Relaxed crystal structures

Pr2VO4(AsO4) (I-4m2), relaxed in r2SCAN:
{"group": "I-4m2", "cell": {"a": 7.376, "c": 6.487}, "sites": [["Pr", "2a", 0, 0, 0], ["Pr", "2c", 0, 0.5, 0.25], ["V", "2b", 0, 0, 0.5], ["As", "2d", 0, 0.5, 0.75], ["O", "8i", 0.1785, 0, 0.6682], ["O", "8i", 0.323, 0, 0.084]]}

Pr8BiV4O20(AsO4)3 (I-42m), relaxed in r2SCAN:
{"group": "I-42m", "cell": {"a": 10.484, "c": 13.124}, "sites": [["Bi", "2a", 0, 0, 0], ["As", "2b", 0, 0, 0.5], ["As", "4d", 0, 0.5, 0.25], ["Pr", "4e", 0, 0, 0.2569], ["Pr", "4c", 0, 0.5, 0], ["V", "8i", 0.2474, 0.2474, 0.1205], ["Pr", "8i", 0.2467, 0.2467, 0.3694], ["O", "8i", 0.0966, 0.0966, 0.8962], ["O", "8i", 0.0884, 0.0884, 0.4188], ["O", "16j", 0.5847, 0.091, 0.1675], ["O", "8i", 0.1592, 0.1592, 0.2057], ["O", "8i", 0.1627, 0.1627, 0.7011], ["O", "16j", 0.6575, 0.1649, 0.463]]}

Pr7AuV4O16(AsO4)4 (I-42m), relaxed in r2SCAN:
{"group": "I-42m", "cell": {"a": 10.233, "c": 13.126}, "sites": [["Au", "2a", 0, 0, 0], ["Pr", "2b", 0, 0, 0.5], ["Pr", "4d", 0, 0.5, 0.25], ["As", "4e", 0, 0, 0.2611], ["As", "4c", 0, 0.5, 0], ["Pr", "8i", 0.2461, 0.2461, 0.1309], ["V", "8i", 0.2703, 0.2703, 0.3821], ["O", "8i", 0.0944, 0.0944, 0.1895], ["O", "8i", 0.0898, 0.0898, 0.6549], ["O", "16j", 0.5905, 0.0881, 0.4169], ["O", "8i", 0.1404, 0.1404, 0.9764], ["O", "8i", 0.1755, 0.1755, 0.4574], ["O", "16j", 0.6776, 0.1427, 0.2015]]}

TlPr7V4O16(AsO4)4 (I-42m), relaxed in r2SCAN:
{"group": "I-42m", "cell": {"a": 10.37, "c": 12.96}, "sites": [["Tl", "2a", 0, 0, 0], ["Pr", "2b", 0, 0, 0.5], ["Pr", "4d", 0, 0.5, 0.25], ["V", "4e", 0, 0, 0.2494], ["V", "4c", 0, 0.5, 0], ["Pr", "8i", 0.2493, 0.2493, 0.1266], ["As", "8i", 0.2565, 0.2565, 0.377], ["O", "8i", 0.0907, 0.0907, 0.1667], ["O", "8i", 0.0887, 0.0887, 0.6647], ["O", "16j", 0.5899, 0.089, 0.4157], ["O", "8i", 0.1555, 0.1555, 0.9635], ["O", "8i", 0.1662, 0.1662, 0.4585], ["O", "16j", 0.6671, 0.1552, 0.2059]]}

Pr8V4O15(AsO4)4Se (P1), relaxed in r2SCAN:
{"group": "P1", "cell": {"a": 9.859, "b": 9.974, "c": 10.397, "alpha": 57.53, "beta": 58.37, "gamma": 64.79}, "sites": [["Se", "1a", 0.0112, 0.1137, 0.0882], ["V", "1a", 1.0186, 0.9535, 0.9982], ["V", "1a", 0.2483, 0.2551, 0.2453], ["V", "1a", 0.4966, 0.5, 0.5136], ["V", "1a", 0.7495, 0.755, 0.7415], ["Pr", "1a", 0.2595, 0.2426, 0.7519], ["Pr", "1a", 0.4987, 0.5021, -0.0061], ["Pr", "1a", 0.748, 0.7455, 0.2645], ["Pr", "1a", -0.0012, 0.005, 0.4916], ["As", "1a", 0.3849, 0.8635, 0.1292], ["As", "1a", 0.619, 0.1351, 0.3768], ["As", "1a", 0.8797, 0.3654, 0.6339], ["As", "1a", 0.1208, 0.6291, 0.8702], ["Pr", "1a", 0.6314, 0.1156, 0.8808], ["Pr", "1a", 0.8528, 0.4062, 0.1327], ["Pr", "1a", 0.131, 0.6155, 0.3804], ["Pr", "1a", 0.3733, 0.8806, 0.6178], ["O", "1a", 0.2522, 0.4183, 0.2567], ["O", "1a", 0.4949, 0.6685, 0.5195], ["O", "1a", 0.7495, 0.9194, 0.7532], ["O", "1a", 0.1796, 0.9954, 0.8126], ["O", "1a", 0.4173, 0.2513, 0.0696], ["O", "1a", 0.6675, 0.5043, 0.3375], ["O", "1a", 0.9181, 0.7558, 0.5636], ["O", "1a", 0.0318, 0.771, 0.1591], ["O", "1a", 0.2544, 0.077, 0.4151], ["O", "1a", 0.505, 0.3239, 0.6835], ["O", "1a", 0.755, 0.5795, 0.9141], ["O", "1a", 0.8339, 0.9848, 1.0005], ["O", "1a", 0.069, 0.2698, 0.245], ["O", "1a", 0.328, 0.5023, 0.5044], ["O", "1a", 0.5741, 0.7602, 0.7401], ["O", "1a", 0.5525, 0.8618, 0.1387], ["O", "1a", 0.767, 0.1447, 0.4063], ["O", "1a", 0.0491, 0.3646, 0.6398], ["O", "1a", 0.2888, 0.6256, 0.8803], ["O", "1a", 0.3905, 0.0304, 0.9498], ["O", "1a", 0.6157, 0.3054, 0.2024], ["O", "1a", 0.8734, 0.5373, 0.4622], ["O", "1a", 0.1203, 0.799, 0.6946], ["O", "1a", 0.2162, 0.8655, 0.3023], ["O", "1a", 0.4411, 0.1362, 0.5424], ["O", "1a", 0.7092, 0.3682, 0.8053], ["O", "1a", 0.9458, 0.6434, 0.0364], ["O", "1a", 0.3894, 0.6942, 0.1249], ["O", "1a", 0.636, 0.9624, 0.368], ["O", "1a", 0.8857, 0.1971, 0.6265], ["O", "1a", 0.1229, 0.4585, 0.8705]]}

Pr11Bi2V6O28(AsO4)5 (C2), relaxed in r2SCAN:
{"group": "C2", "cell": {"a": 10.457, "b": 19.608, "c": 10.454, "beta": 90.02}, "sites": [["Bi", "2a", 0, -0.0003, 0], ["Bi", "2b", 0, 0.3326, 0.5], ["As", "2a", 0, 0.335, 0], ["As", "2a", 0, 0.665, 0], ["As", "2b", 0, 0.1671, 0.5], ["As", "2b", 0, 0.4997, 0.5], ["As", "2b", 0, 0.8332, 0.5], ["Pr", "2a", 0, 0.1719, 0], ["Pr", "2a", 0, 0.4999, 0], ["Pr", "2a", 0, 0.8279, 0], ["Pr", "2b", 0, 0, 0.5], ["Pr", "2b", 0, 0.6665, 0.5], ["V", "4c", 0.2492, 0.0834, 0.2498], ["V", "4c", 0.2493, 0.4164, 0.2512], ["V", "4c", 0.2516, 0.75, 0.2566], ["Pr", "4c", 0.2497, 0.2501, 0.2516], ["Pr", "4c", 0.2464, 0.5847, 0.255], ["Pr", "4c", 0.254, 0.915, 0.2553], ["O", "4c", 0.097, 0.9305, 0.0967], ["O", "4c", 0.9027, 0.0689, 0.0964], ["O", "4c", 0.0902, 0.2802, 0.0873], ["O", "4c", 0.9134, 0.3896, 0.0903], ["O", "4c", 0.0866, 0.6105, 0.0903], ["O", "4c", 0.91, 0.7199, 0.0875], ["O", "4c", 0.0897, 0.1118, 0.586], ["O", "4c", 0.9132, 0.2226, 0.5893], ["O", "4c", 0.088, 0.445, 0.5879], ["O", "4c", 0.9125, 0.5549, 0.5878], ["O", "4c", 0.0869, 0.7779, 0.5895], ["O", "4c", 0.9104, 0.8885, 0.5862], ["O", "4c", 0.1601, 0.1396, 0.1615], ["O", "4c", 0.3383, 0.1391, 0.3395], ["O", "4c", 0.1592, 0.0272, 0.3373], ["O", "4c", 0.3369, 0.0277, 0.1595], ["O", "4c", 0.1621, 0.4722, 0.1605], ["O", "4c", 0.3397, 0.4727, 0.3383], ["O", "4c", 0.1599, 0.3606, 0.3409], ["O", "4c", 0.3386, 0.3605, 0.1624], ["O", "4c", 0.1617, 0.8034, 0.166], ["O", "4c", 0.3408, 0.8068, 0.3454], ["O", "4c", 0.1619, 0.6933, 0.3441], ["O", "4c", 0.3409, 0.6964, 0.1661]]}

Pr8RhV4O20(AsO4)3 (I-42m), relaxed in r2SCAN:
{"group": "I-42m", "cell": {"a": 10.459, "c": 13.022}, "sites": [["Rh", "2a", 0, 0, 0], ["As", "2b", 0, 0, 0.5], ["As", "4d", 0, 0.5, 0.25], ["Pr", "4e", 0, 0, 0.2523], ["Pr", "4c", 0, 0.5, 0], ["V", "8i", 0.2488, 0.2488, 0.1233], ["Pr", "8i", 0.248, 0.248, 0.3728], ["O", "8i", 0.0917, 0.0917, 0.9063], ["O", "8i", 0.0883, 0.0883, 0.4176], ["O", "16j", 0.5868, 0.0896, 0.1671], ["O", "8i", 0.1602, 0.1602, 0.208], ["O", "8i", 0.1618, 0.1618, 0.7062], ["O", "16j", 0.6594, 0.1626, 0.4607]]}

Pr8CoV3O16(AsO4)4 (I-42m), relaxed in r2SCAN:
{"group": "I-42m", "cell": {"a": 10.42, "c": 12.952}, "sites": [["Co", "2a", 0, 0, 0], ["V", "2b", 0, 0, 0.5], ["V", "4d", 0, 0.5, 0.25], ["Pr", "4e", 0, 0, 0.2491], ["Pr", "4c", 0, 0.5, 0], ["As", "8i", 0.2502, 0.2502, 0.1264], ["Pr", "8i", 0.2504, 0.2504, 0.3767], ["O", "8i", 0.0876, 0.0876, 0.9163], ["O", "8i", 0.0895, 0.0895, 0.416], ["O", "16j", 0.5898, 0.0889, 0.1658], ["O", "8i", 0.1619, 0.1619, 0.2096], ["O", "8i", 0.1612, 0.1612, 0.7095], ["O", "16j", 0.662, 0.1609, 0.4569]]}

Pr8CoV3O16(AsO4)4 (Cm), relaxed in r2SCAN:
{"group": "Cm", "cell": {"a": 12.95, "b": 14.739, "c": 9.809, "beta": 131.3}, "sites": [["Pr", "2a", 0, 0, 0], ["Pr", "2a", 0.119, 0, 0.4974], ["Pr", "2a", 0.4942, 0, 0.9965], ["Pr", "2a", 0.6222, 0, 0.4997], ["Pr", "4b", 0.1212, 0.2507, 0.9984], ["Pr", "4b", 0.4945, 0.2492, 0.4983], ["Co", "2a", 0.2466, 0, 0.9981], ["V", "2a", 0.8702, 0, 0.4979], ["V", "4b", 0.3712, 0.2501, 0.9983], ["As", "2a", 0.3705, 0, 0.4984], ["As", "2a", 0.7471, 0, 0.9988], ["As", "4b", 0.2448, 0.2501, 0.4984], ["O", "2a", 0.199, 0, 0.3221], ["O", "2a", 0.2419, 0, 0.822], ["O", "2a", 0.3751, 0, 0.6748], ["O", "2a", 0.4178, 0, 0.1731], ["O", "2a", 0.6966, 0, 0.3194], ["O", "2a", 0.7422, 0, 0.8223], ["O", "2a", 0.8758, 0, 0.6769], ["O", "2a", 0.9189, 0, 0.176], ["O", "4b", 0.1617, 0.1618, 0.4986], ["O", "4b", 0.1618, 0.3389, 0.4982], ["O", "4b", 0.163, 0.0879, 0.9976], ["O", "4b", 0.1639, 0.4116, 0.9992], ["O", "4b", 0.1975, 0.2505, 0.8197], ["O", "4b", 0.2393, 0.2503, 0.3212], ["O", "4b", 0.3762, 0.2499, 0.177], ["O", "4b", 0.4165, 0.2504, 0.6755], ["O", "4b", 0.4541, 0.0883, 0.4986], ["O", "4b", 0.4541, 0.4105, 0.4978], ["O", "4b", 0.4552, 0.1609, 0.9978], ["O", "4b", 0.4561, 0.3392, 0.9988]]}

Pr8CoV3O16(AsO4)4 (I-4), relaxed in r2SCAN:
{"group": "I-4", "cell": {"a": 7.28, "c": 23.552}, "sites": [["Co", "2a", 0, 0, 0], ["V", "2b", 0, 0, 0.5], ["V", "2c", 0, 0.5, 0.25], ["V", "2d", 0, 0.5, 0.75], ["Pr", "4e", 0, 0, 0.2502], ["Pr", "4f", 0, 0.5, 0.001], ["Pr", "8g", 0.2509, 0.2515, 0.3751], ["As", "8g", 0.2505, 0.2502, 0.125], ["O", "8g", 0.189, 0.9432, 0.038], ["O", "8g", 0.1904, 0.9398, 0.539], ["O", "8g", 0.1909, 0.4402, 0.2888], ["O", "8g", 0.1907, 0.4404, 0.7889], ["O", "8g", 0.4384, 0.1927, 0.0862], ["O", "8g", 0.0616, 0.3084, 0.087], ["O", "8g", 0.3071, 0.4388, 0.1635], ["O", "8g", 0.1938, 0.0622, 0.1637]]}
